Relaxed surfaces of ZrTiN2 (P4/mmm)

Miller indices refer to the conventional cell with roughly a = 3.1 Å, c = 4.4 Å. A slab's termination, or an adsorbate's site, needn't be the most stable one. Unless it was free, the lattice is the bulk crystal's, which may come from another functional.

A (110) slab (8 N, 4 Ti and 4 Zr atoms), relaxed in RPBE:
16
Lattice="4.4662 0 0 0 4.478 0 0 0 21.717" pbc="T T F"
N 0 2.239 7.428
Zr 0 0 7.563
N 2.233 0 7.552
Ti 2.233 2.239 7.738
N 0 0 9.674
N 2.233 2.239 9.742
Ti 2.233 0 9.835
Zr 0 2.239 9.766
Ti 2.233 2.239 11.882
Zr 0 0 11.951
N 2.233 0 11.975
N 0 2.239 12.043
Ti 2.233 0 13.98
Zr 0 2.239 14.154
N 2.233 2.239 14.165
N 0 0 14.289

A (110) slab with H added as an adsorbate (1 H, 16 N, 8 Ti and 8 Zr atoms), relaxed in RPBE with the first 16 atoms held:
33
Lattice="4.4662 4.478 0 -4.4662 4.478 0 0 0 21.717" pbc="T T F"
N 0 2.239 6.178
N 0 6.717 6.178
Zr 0 0 6.313
N -2.233 4.478 6.302
Zr 0 4.478 6.313
N 2.233 4.478 6.302
Ti -2.233 2.239 6.488
Ti 2.233 2.239 6.488
N 0 0 8.424
N 0 4.478 8.424
N -2.233 2.239 8.492
Zr 0 2.239 8.516
N 2.233 2.239 8.492
Zr 0 6.717 8.516
Ti -2.233 4.478 8.585
Ti 2.233 4.478 8.585
Zr 0 0.035 10.697
Ti -2.163 2.239 10.662
Ti 2.163 2.239 10.662
Zr 0 4.443 10.697
N -2.233 4.478 10.737
N 2.233 4.478 10.737
N 0 2.239 10.803
N 0 6.717 10.818
Ti -2.233 4.478 12.734
Ti 2.233 4.478 12.734
N -2.225 2.239 12.879
N 2.224 2.239 12.881
Zr 0 6.717 12.902
N -0.001 4.482 12.983
N -0.001 8.953 12.983
Zr -0.001 2.239 13.23
H -0.015 2.239 15.155

A (110) slab with H added as an adsorbate (1 H, 16 N, 8 Ti and 8 Zr atoms), relaxed in RPBE with the first 16 atoms held:
33
Lattice="4.4662 4.478 0 -4.4662 4.478 0 0 0 21.717" pbc="T T F"
N 0 2.239 6.178
N 0 6.717 6.178
Zr 0 0 6.313
N -2.233 4.478 6.302
Zr 0 4.478 6.313
N 2.233 4.478 6.302
Ti -2.233 2.239 6.488
Ti 2.233 2.239 6.488
N 0 0 8.424
N 0 4.478 8.424
N -2.233 2.239 8.492
Zr 0 2.239 8.516
N 2.233 2.239 8.492
Zr 0 6.717 8.516
Ti -2.233 4.478 8.585
Ti 2.233 4.478 8.585
Ti -2.232 2.303 10.649
Ti -2.232 6.653 10.649
Zr -4.444 4.478 10.702
N -2.233 4.478 10.72
Zr -0.022 4.478 10.703
N 2.234 4.478 10.735
N 0 2.239 10.819
N 0 6.717 10.819
Ti 2.232 4.479 12.712
Zr 0 2.236 12.937
N 2.233 2.261 12.869
Ti -2.23 4.475 12.929
Zr 0 6.719 12.937
N 2.233 6.696 12.871
N 0.044 4.477 12.997
N 4.419 4.477 12.996
H -2.232 4.484 14.717

A (110) slab with S added as an adsorbate (16 N, 1 S, 8 Ti and 8 Zr atoms), relaxed in RPBE with the first 16 atoms held:
33
Lattice="4.4662 4.478 0 -4.4662 4.478 0 0 0 21.717" pbc="T T F"
N 0 2.239 6.178
N 0 6.717 6.178
Zr 0 0 6.313
N -2.233 4.478 6.302
Zr 0 4.478 6.313
N 2.233 4.478 6.302
Ti -2.233 2.239 6.488
Ti 2.233 2.239 6.488
N 0 0 8.424
N 0 4.478 8.424
N -2.233 2.239 8.492
Zr 0 2.239 8.516
N 2.233 2.239 8.492
Zr 0 6.717 8.516
Ti -2.233 4.478 8.585
Ti 2.233 4.478 8.585
Ti 2.193 2.232 10.657
Ti -2.207 2.279 10.656
Zr -4.447 4.496 10.705
Zr -0.04 4.451 10.708
N 2.221 4.511 10.715
N -2.243 4.47 10.818
N 0.006 6.714 10.825
N -0.013 2.235 10.861
N 2.239 2.397 12.679
Ti 2.206 4.516 12.691
N -2.225 2.233 12.94
N 4.29 4.428 12.889
Zr -0.068 6.73 12.95
Ti -2.188 4.382 13.023
N -0.004 4.441 13.02
Zr 0.093 2.165 13.159
S -2.847 5.365 15.043

A (110) slab with S added as an adsorbate (16 N, 1 S, 8 Ti and 8 Zr atoms), relaxed in RPBE with the first 16 atoms held:
33
Lattice="4.4662 4.478 0 -4.4662 4.478 0 0 0 21.717" pbc="T T F"
N 0 2.239 6.178
N 0 6.717 6.178
Zr 0 0 6.313
N -2.233 4.478 6.302
Zr 0 4.478 6.313
N 2.233 4.478 6.302
Ti -2.233 2.239 6.488
Ti 2.233 2.239 6.488
N 0 0 8.424
N 0 4.478 8.424
N -2.233 2.239 8.492
Zr 0 2.239 8.516
N 2.233 2.239 8.492
Zr 0 6.717 8.516
Ti -2.233 4.478 8.585
Ti 2.233 4.478 8.585
Ti -2.233 2.307 10.662
Zr -4.438 4.479 10.698
Zr -0.028 4.479 10.698
N 2.233 4.478 10.75
Ti -2.233 6.65 10.662
N 0 2.24 10.832
N -2.233 4.479 10.757
N 0 6.718 10.832
Ti 2.233 4.478 12.711
N 2.233 6.676 12.846
N 2.233 2.28 12.852
Zr 0.001 2.24 12.969
N 0.068 4.48 12.963
N 4.398 4.48 12.963
Zr -0.001 6.718 12.969
Ti -2.233 4.476 13.235
S -2.233 4.451 15.391

A (110) slab with S added as an adsorbate (16 N, 1 S, 8 Ti and 8 Zr atoms), relaxed in RPBE with the first 16 atoms held:
33
Lattice="4.4662 4.478 0 -4.4662 4.478 0 0 0 21.717" pbc="T T F"
N 0 2.239 6.178
N 0 6.717 6.178
Zr 0 0 6.313
N -2.233 4.478 6.302
Zr 0 4.478 6.313
N 2.233 4.478 6.302
Ti -2.233 2.239 6.488
Ti 2.233 2.239 6.488
N 0 0 8.424
N 0 4.478 8.424
N -2.233 2.239 8.492
Zr 0 2.239 8.516
N 2.233 2.239 8.492
Zr 0 6.717 8.516
Ti -2.233 4.478 8.585
Ti 2.233 4.478 8.585
Ti -2.233 6.706 10.645
Ti 2.233 6.663 10.625
N 2.233 4.418 10.7
Zr -4.429 4.488 10.719
Zr -0.037 4.488 10.719
N -2.233 4.495 10.825
N -0.001 2.246 10.861
N 0.001 6.724 10.861
N 2.233 6.44 12.59
Ti 2.233 4.374 12.691
N 2.233 2.259 12.953
N 0.059 4.53 12.977
N 4.408 4.53 12.977
Ti -2.233 4.706 12.954
Zr -0.186 2.29 13.102
Zr 0.186 6.768 13.102
S -2.233 3.359 14.935

A (110) slab with OH added as an adsorbate (1 H, 16 N, 1 O, 8 Ti and 8 Zr atoms), relaxed in RPBE with the first 16 atoms held:
34
Lattice="4.4662 4.478 0 -4.4662 4.478 0 0 0 21.717" pbc="T T F"
N 0 2.239 6.178
N 0 6.717 6.178
Zr 0 0 6.313
N -2.233 4.478 6.302
Zr 0 4.478 6.313
N 2.233 4.478 6.302
Ti -2.233 2.239 6.488
Ti 2.233 2.239 6.488
N 0 0 8.424
N 0 4.478 8.424
N -2.233 2.239 8.492
Zr 0 2.239 8.516
N 2.233 2.239 8.492
Zr 0 6.717 8.516
Ti -2.233 4.478 8.585
Ti 2.233 4.478 8.585
Zr 0 0.038 10.692
Ti -2.166 2.238 10.66
Ti 2.167 2.238 10.66
Zr 0 4.439 10.693
N -2.233 4.478 10.729
N 2.233 4.477 10.729
N 0 2.239 10.832
N 0 6.716 10.812
Ti -2.233 4.478 12.718
Ti 2.233 4.477 12.718
N -2.228 2.238 12.876
N 2.228 2.238 12.876
Zr 0 6.718 12.889
N 0 4.485 12.979
N 0 8.948 12.977
Zr 0 2.236 13.303
O 0.002 2.244 15.292
H 0.013 2.787 16.086

A (110) slab with OH added as an adsorbate (1 H, 16 N, 1 O, 8 Ti and 8 Zr atoms), relaxed in RPBE with the first 16 atoms held:
34
Lattice="4.4662 4.478 0 -4.4662 4.478 0 0 0 21.717" pbc="T T F"
N 0 2.239 6.178
N 0 6.717 6.178
Zr 0 0 6.313
N -2.233 4.478 6.302
Zr 0 4.478 6.313
N 2.233 4.478 6.302
Ti -2.233 2.239 6.488
Ti 2.233 2.239 6.488
N 0 0 8.424
N 0 4.478 8.424
N -2.233 2.239 8.492
Zr 0 2.239 8.516
N 2.233 2.239 8.492
Zr 0 6.717 8.516
Ti -2.233 4.478 8.585
Ti 2.233 4.478 8.585
Ti -2.233 2.283 10.629
Ti -2.233 6.673 10.629
Zr -4.437 4.478 10.704
Zr -0.027 4.478 10.7
N 2.235 4.478 10.73
N 0 2.239 10.805
N -2.232 4.478 10.773
N 0 6.717 10.805
Ti 2.234 4.478 12.704
N 2.233 2.276 12.847
N 2.233 6.68 12.847
Zr 0.001 2.245 12.915
Zr 0.001 6.711 12.915
Ti -2.234 4.478 13.026
N 0.058 4.478 12.999
N 4.421 4.478 13.022
O -2.148 4.478 14.944
H -2.97 4.478 15.456

A (110) slab (16 N, 8 Ti and 8 Zr atoms), relaxed in RPBE with the first 16 atoms held:
32
Lattice="4.4662 4.478 0 -4.4662 4.478 0 0 0 21.717" pbc="T T F"
N 0 2.239 6.178
N 0 6.717 6.178
Zr 0 0 6.313
N -2.233 4.478 6.302
Zr 0 4.478 6.313
N 2.233 4.478 6.302
Ti -2.233 2.239 6.488
Ti 2.233 2.239 6.488
N 0 0 8.424
N 0 4.478 8.424
N -2.233 2.239 8.492
Zr 0 2.239 8.516
N 2.233 2.239 8.492
Zr 0 6.717 8.516
Ti -2.233 4.478 8.585
Ti 2.233 4.478 8.585
Ti -2.233 2.239 10.619
Ti 2.234 2.239 10.62
Zr 0 -0.001 10.692
N -2.233 4.478 10.731
Zr 0 4.478 10.692
N 2.233 4.478 10.731
N 0 2.238 10.798
N 0 6.716 10.797
Ti -2.233 4.478 12.72
Ti 2.233 4.477 12.72
Zr 0 2.239 12.9
N -2.233 6.715 12.915
Zr 0 6.717 12.899
N 2.233 6.715 12.915
N 0 0 13.031
N 0 4.478 13.031

A (110) slab (8 N, 4 Ti and 4 Zr atoms), relaxed in r2SCAN:
16
Lattice="4.4272 0 0 0 4.4422 0 0 0 21.6634" pbc="T T F"
N 0 2.221 7.436
Zr 0 0 7.552
N 2.214 0 7.577
Ti 2.214 2.221 7.737
N 0 0 9.651
Zr 0 2.221 9.747
N 2.214 2.221 9.724
Ti 2.214 0 9.821
Ti 2.214 2.221 11.842
Zr 0 0 11.917
N 2.214 0 11.939
N 0 2.221 12.013
Ti 2.214 0 13.927
Zr 0 2.221 14.112
N 2.214 2.221 14.086
N 0 0 14.228

A (110) slab with H added as an adsorbate (1 H, 16 N, 8 Ti and 8 Zr atoms), relaxed in r2SCAN with the first 16 atoms held:
33
Lattice="4.4272 4.4422 0 -4.4272 4.4422 0 0 0 21.6634" pbc="T T F"
N 0 2.221 6.186
N 0 6.663 6.186
Zr 0 0 6.302
N -2.214 4.442 6.327
Zr 0 4.442 6.302
N 2.214 4.442 6.327
Ti -2.214 2.221 6.487
Ti 2.214 2.221 6.487
N 0 0 8.401
N 0 4.442 8.401
N -2.214 2.221 8.474
Zr 0 2.221 8.497
N 2.214 2.221 8.474
Zr 0 6.663 8.497
Ti -2.214 4.442 8.571
Ti 2.214 4.442 8.571
Ti -2.148 2.221 10.625
Ti 2.149 2.221 10.626
Zr 0 0.034 10.661
N -2.213 4.442 10.701
Zr 0 4.409 10.661
N 2.214 4.442 10.701
N 0 2.221 10.771
N 0 6.663 10.79
Ti -2.213 4.441 12.681
Ti 2.214 4.443 12.681
N -2.204 2.221 12.814
N 2.206 2.221 12.812
N 0 4.445 12.917
Zr 0 6.663 12.868
N 0 8.882 12.917
Zr 0.002 2.221 13.178
H 0.018 2.221 15.094

A (110) slab with H added as an adsorbate (1 H, 16 N, 8 Ti and 8 Zr atoms), relaxed in r2SCAN with the first 16 atoms held:
33
Lattice="4.4272 4.4422 0 -4.4272 4.4422 0 0 0 21.6634" pbc="T T F"
N 0 2.221 6.186
N 0 6.663 6.186
Zr 0 0 6.302
N -2.214 4.442 6.327
Zr 0 4.442 6.302
N 2.214 4.442 6.327
Ti -2.214 2.221 6.487
Ti 2.214 2.221 6.487
N 0 0 8.401
N 0 4.442 8.401
N -2.214 2.221 8.474
Zr 0 2.221 8.497
N 2.214 2.221 8.474
Zr 0 6.663 8.497
Ti -2.214 4.442 8.571
Ti 2.214 4.442 8.571
Ti -2.213 2.279 10.611
Ti -2.213 6.605 10.611
Zr -4.406 4.442 10.665
N -2.214 4.442 10.689
Zr -0.021 4.442 10.665
N 2.214 4.442 10.7
N 0 2.221 10.791
N 0 6.663 10.791
Ti 2.213 4.441 12.66
N 2.212 2.242 12.8
N 2.212 6.642 12.801
Zr -0.001 2.22 12.898
Ti -2.216 4.443 12.867
N 0.044 4.441 12.931
N 4.381 4.441 12.93
Zr -0.002 6.663 12.898
H -2.214 4.44 14.643

A (110) slab with S added as an adsorbate (16 N, 1 S, 8 Ti and 8 Zr atoms), relaxed in r2SCAN with the first 16 atoms held:
33
Lattice="4.4272 4.4422 0 -4.4272 4.4422 0 0 0 21.6634" pbc="T T F"
N 0 2.221 6.186
N 0 6.663 6.186
Zr 0 0 6.302
N -2.214 4.442 6.327
Zr 0 4.442 6.302
N 2.214 4.442 6.327
Ti -2.214 2.221 6.487
Ti 2.214 2.221 6.487
N 0 0 8.401
N 0 4.442 8.401
N -2.214 2.221 8.474
Zr 0 2.221 8.497
N 2.214 2.221 8.474
Zr 0 6.663 8.497
Ti -2.214 4.442 8.571
Ti 2.214 4.442 8.571
Ti -2.214 2.237 10.611
Ti 2.214 2.265 10.587
Zr -4.393 4.434 10.684
Zr -0.034 4.434 10.684
N 2.214 4.506 10.667
N -0.002 2.215 10.829
N -2.214 4.429 10.791
N 0.002 6.657 10.829
N 2.214 2.497 12.527
Ti 2.214 4.545 12.64
Ti -2.214 4.222 12.893
N 0.055 4.393 12.916
N 4.372 4.393 12.916
N 2.214 6.646 12.888
Zr 0.186 2.173 13.072
Zr -0.186 6.615 13.072
S -2.214 5.568 14.86

A (110) slab with S added as an adsorbate (16 N, 1 S, 8 Ti and 8 Zr atoms), relaxed in r2SCAN with the first 16 atoms held:
33
Lattice="4.4272 4.4422 0 -4.4272 4.4422 0 0 0 21.6634" pbc="T T F"
N 0 2.221 6.186
N 0 6.663 6.186
Zr 0 0 6.302
N -2.214 4.442 6.327
Zr 0 4.442 6.302
N 2.214 4.442 6.327
Ti -2.214 2.221 6.487
Ti 2.214 2.221 6.487
N 0 0 8.401
N 0 4.442 8.401
N -2.214 2.221 8.474
Zr 0 2.221 8.497
N 2.214 2.221 8.474
Zr 0 6.663 8.497
Ti -2.214 4.442 8.571
Ti 2.214 4.442 8.571
Ti 2.177 2.219 10.616
Ti -2.189 2.255 10.623
Zr -0.037 4.416 10.675
Zr -4.408 4.456 10.67
N 2.204 4.478 10.681
N -0.013 2.216 10.827
N -2.222 4.434 10.784
N 0.008 6.658 10.804
N 2.217 2.387 12.606
Ti 2.19 4.484 12.641
N 4.27 4.393 12.837
N -2.204 2.212 12.871
Ti -2.177 4.341 12.949
Zr -0.074 6.669 12.931
N 0.002 4.403 12.952
Zr 0.103 2.148 13.125
S -2.765 5.357 14.963

A (110) slab with S added as an adsorbate (16 N, 1 S, 8 Ti and 8 Zr atoms), relaxed in r2SCAN with the first 16 atoms held:
33
Lattice="4.4272 4.4422 0 -4.4272 4.4422 0 0 0 21.6634" pbc="T T F"
N 0 2.221 6.186
N 0 6.663 6.186
Zr 0 0 6.302
N -2.214 4.442 6.327
Zr 0 4.442 6.302
N 2.214 4.442 6.327
Ti -2.214 2.221 6.487
Ti 2.214 2.221 6.487
N 0 0 8.401
N 0 4.442 8.401
N -2.214 2.221 8.474
Zr 0 2.221 8.497
N 2.214 2.221 8.474
Zr 0 6.663 8.497
Ti -2.214 4.442 8.571
Ti 2.214 4.442 8.571
Ti -2.214 2.279 10.626
Ti -2.213 6.601 10.626
Zr -4.403 4.444 10.661
N -2.214 4.443 10.73
Zr -0.025 4.444 10.662
N 2.214 4.439 10.711
N 0.003 2.222 10.807
N -0.002 6.665 10.808
Ti 2.213 4.444 12.658
N 2.215 2.257 12.796
N 2.215 6.61 12.756
Zr -0.003 2.224 12.942
N 0.066 4.448 12.897
N 4.357 4.448 12.893
Zr 0.004 6.668 12.943
Ti -2.211 4.437 13.131
S -2.23 4.286 15.274

A (110) slab (16 N, 8 Ti and 8 Zr atoms), relaxed in r2SCAN with the first 16 atoms held:
32
Lattice="4.4272 4.4422 0 -4.4272 4.4422 0 0 0 21.6634" pbc="T T F"
N 0 2.221 6.186
N 0 6.663 6.186
Zr 0 0 6.302
N -2.214 4.442 6.327
Zr 0 4.442 6.302
N 2.214 4.442 6.327
Ti -2.214 2.221 6.487
Ti 2.214 2.221 6.487
N 0 0 8.401
N 0 4.442 8.401
N -2.214 2.221 8.474
Zr 0 2.221 8.497
N 2.214 2.221 8.474
Zr 0 6.663 8.497
Ti -2.214 4.442 8.571
Ti 2.214 4.442 8.571
Ti -2.214 2.223 10.583
Ti 2.214 2.221 10.582
Zr 0 0.001 10.654
N -2.214 4.444 10.695
Zr 0 4.443 10.654
N 2.214 4.443 10.695
N 0 2.222 10.767
N 0 6.664 10.767
Ti -2.214 4.441 12.668
Ti 2.214 4.444 12.668
N -2.214 2.222 12.841
N 2.214 2.222 12.84
Zr 0.001 2.223 12.858
Zr -0.001 6.665 12.858
N 0 0.002 12.968
N 0 4.444 12.968

A (110) slab with N added as an adsorbate (17 N, 8 Ti and 8 Zr atoms), relaxed in RPBE with the first 16 atoms held:
33
Lattice="4.4662 4.478 0 -4.4662 4.478 0 0 0 21.717" pbc="T T F"
N 0 2.239 6.178
N 0 6.717 6.178
Zr 0 0 6.313
N -2.233 4.478 6.302
Zr 0 4.478 6.313
N 2.233 4.478 6.302
Ti -2.233 2.239 6.488
Ti 2.233 2.239 6.488
N 0 0 8.424
N 0 4.478 8.424
N -2.233 2.239 8.492
Zr 0 2.239 8.516
N 2.233 2.239 8.492
Zr 0 6.717 8.516
Ti -2.233 4.478 8.585
Ti 2.233 4.478 8.585
Ti -2.233 2.274 10.627
Ti -2.233 6.64 10.601
Zr -4.457 4.473 10.705
Zr -0.009 4.473 10.705
N 2.233 4.516 10.723
N -0.017 2.239 10.826
N -2.233 4.461 10.778
N 0.017 6.717 10.826
N 2.233 2.352 12.671
Ti 2.233 4.627 12.704
Ti -2.233 4.462 12.846
Zr 0.046 2.218 13.008
N -2.233 2.267 12.959
N 0.083 4.468 13.012
N 4.383 4.468 13.012
Zr -0.046 6.696 13.008
N -2.233 6.231 13.976

A (110) slab with N added as an adsorbate (17 N, 8 Ti and 8 Zr atoms), relaxed in RPBE with the first 16 atoms held:
33
Lattice="4.4662 4.478 0 -4.4662 4.478 0 0 0 21.717" pbc="T T F"
N 0 2.239 6.178
N 0 6.717 6.178
Zr 0 0 6.313
N -2.233 4.478 6.302
Zr 0 4.478 6.313
N 2.233 4.478 6.302
Ti -2.233 2.239 6.488
Ti 2.233 2.239 6.488
N 0 0 8.424
N 0 4.478 8.424
N -2.233 2.239 8.492
Zr 0 2.239 8.516
N 2.233 2.239 8.492
Zr 0 6.717 8.516
Ti -2.233 4.478 8.585
Ti 2.233 4.478 8.585
Ti -2.183 2.304 10.668
Zr -0.044 4.437 10.721
Zr -4.434 4.505 10.707
N 2.227 4.493 10.73
Ti -2.287 6.658 10.681
N -2.235 4.466 10.764
N 0.031 6.702 10.805
N -0.021 2.237 10.865
N 2.272 2.376 12.7
Ti 2.253 4.445 12.699
N 4.286 4.395 12.868
Zr 0.041 6.688 12.913
N 2.24 6.657 12.977
N 0.037 4.462 13.065
Zr 0.057 2.182 13.241
Ti -2.359 4.64 13.255
N -3.149 5.491 14.579

A (110) slab with N added as an adsorbate (17 N, 8 Ti and 8 Zr atoms), relaxed in RPBE with the first 16 atoms held:
33
Lattice="4.4662 4.478 0 -4.4662 4.478 0 0 0 21.717" pbc="T T F"
N 0 2.239 6.178
N 0 6.717 6.178
Zr 0 0 6.313
N -2.233 4.478 6.302
Zr 0 4.478 6.313
N 2.233 4.478 6.302
Ti -2.233 2.239 6.488
Ti 2.233 2.239 6.488
N 0 0 8.424
N 0 4.478 8.424
N -2.233 2.239 8.492
Zr 0 2.239 8.516
N 2.233 2.239 8.492
Zr 0 6.717 8.516
Ti -2.233 4.478 8.585
Ti 2.233 4.478 8.585
Ti 2.214 2.272 10.642
Ti 2.249 6.69 10.641
Zr -0.009 0.022 10.697
N -2.232 4.479 10.707
Zr 0.01 4.463 10.688
N 0.02 2.243 10.815
N 2.237 4.472 10.762
N -0.006 6.715 10.804
Ti -2.17 4.431 12.69
N -2.255 2.319 12.825
Ti 2.273 4.549 12.854
N -2.222 6.679 12.898
Zr -0.005 6.652 12.906
Zr -0.001 2.227 13.018
N -4.363 4.429 12.971
N 0.023 4.464 13.048
N 3.831 4.886 14.117

A (110) slab with N added as an adsorbate (17 N, 8 Ti and 8 Zr atoms), relaxed in RPBE with the first 16 atoms held:
33
Lattice="4.4662 4.478 0 -4.4662 4.478 0 0 0 21.717" pbc="T T F"
N 0 2.239 6.178
N 0 6.717 6.178
Zr 0 0 6.313
N -2.233 4.478 6.302
Zr 0 4.478 6.313
N 2.233 4.478 6.302
Ti -2.233 2.239 6.488
Ti 2.233 2.239 6.488
N 0 0 8.424
N 0 4.478 8.424
N -2.233 2.239 8.492
Zr 0 2.239 8.516
N 2.233 2.239 8.492
Zr 0 6.717 8.516
Ti -2.233 4.478 8.585
Ti 2.233 4.478 8.585
Ti -2.233 2.297 10.669
Zr -4.431 4.469 10.711
N -2.233 4.47 10.705
Zr -0.035 4.469 10.711
N 2.233 4.497 10.746
Ti -2.233 6.674 10.687
N -0.015 2.231 10.856
N 0.015 6.709 10.856
N 2.233 2.38 12.715
Ti 2.233 4.477 12.717
N 2.233 6.639 12.945
Zr 0.024 2.211 13.026
N 0.089 4.445 12.969
N 4.378 4.445 12.969
Zr -0.024 6.689 13.026
Ti -2.233 4.55 13.288
N -2.233 5.243 14.825
